Relaxed surfaces of ErTaO4 (P2/c)

Miller indices refer to the conventional cell with roughly a = 5.1 Å, b = 5.4 Å, c = 5.3 Å, beta = 96.3°. A slab's termination, or an adsorbate's site, needn't be the most stable one. Unless it was free, the lattice is the bulk crystal's, which may come from another functional.

A (010) slab (4 Er, 16 O and 4 Ta atoms), relaxed in r2SCAN:
24
Lattice="5.0768 0 0 -0.5812 5.2332 0 0 0 25.2228" pbc="T T F"
O 1.118 2.826 7.634
O 3.087 5.024 7.634
Er -0.145 1.308 8.587
Ta 2.102 3.925 8.726
O 3.462 2.676 9.47
O 0.743 5.174 9.47
O 3.717 0.038 10.292
O 1.069 2.578 10.292
Ta 2.393 1.308 10.975
Er -0.436 3.925 11.329
O 1.217 0.472 12.146
O 3.569 2.144 12.146
O 0.926 3.089 13.077
O 3.279 4.761 13.077
Er -0.145 1.308 13.894
Ta 2.102 3.925 14.248
O 3.426 2.655 14.931
O 0.779 5.195 14.931
O 3.752 0.059 15.752
O 1.034 2.558 15.752
Ta 2.393 1.308 16.497
Er -0.436 3.925 16.636
O 1.409 0.209 17.589
O 3.377 2.408 17.589

A (11-1) slab (8 Er, 32 O and 8 Ta atoms), relaxed in r2SCAN:
48
Lattice="6.899 0 0 -3.3081 6.6363 0 0 0 26.8008" pbc="T T F"
O 0.643 3.981 7.54
O 2.931 1.214 7.829
O 4.449 3.611 7.946
O 5.764 0.769 8.254
Er 0.932 1.61 8.671
Ta -0.682 4.637 8.658
Er 2.712 5.111 8.744
O -2.109 6.009 8.665
Ta 4.314 1.896 8.777
O 0.647 5.583 9.615
O 2.548 3.028 9.727
O -0.726 3.051 9.707
O 4.238 1.469 10.738
O 0.886 1.285 10.898
O 3.004 5.566 10.931
Ta 2.549 2.523 11.632
O -1.176 5.095 11.567
Er 0.91 6.02 11.774
Er -0.905 2.803 11.911
Ta -2.529 6.294 11.998
O 1.174 3.712 12.061
O 2.46 0.854 12.721
O 3.928 3.295 12.651
O 5.941 0.728 12.875
O -2.632 5.841 13.925
O -0.62 3.274 14.15
O 0.848 5.714 14.08
O 2.135 2.856 14.739
Ta 5.837 0.274 14.803
Er 4.213 3.766 14.89
Er 2.398 0.548 15.026
O 4.484 1.473 15.234
Ta 0.759 4.045 15.169
O 0.304 1.002 15.87
O 2.423 5.283 15.903
O -0.93 5.1 16.063
O 0.76 3.541 17.073
O 4.034 3.517 17.094
O 2.661 0.986 17.185
Ta -1.006 4.673 18.024
O 5.417 0.559 18.135
Er 0.596 1.457 18.056
Ta 3.99 1.931 18.143
Er 2.376 4.959 18.13
O -2.456 5.799 18.547
O -1.141 2.958 18.855
O 0.377 5.355 18.971
O 2.666 2.587 19.261
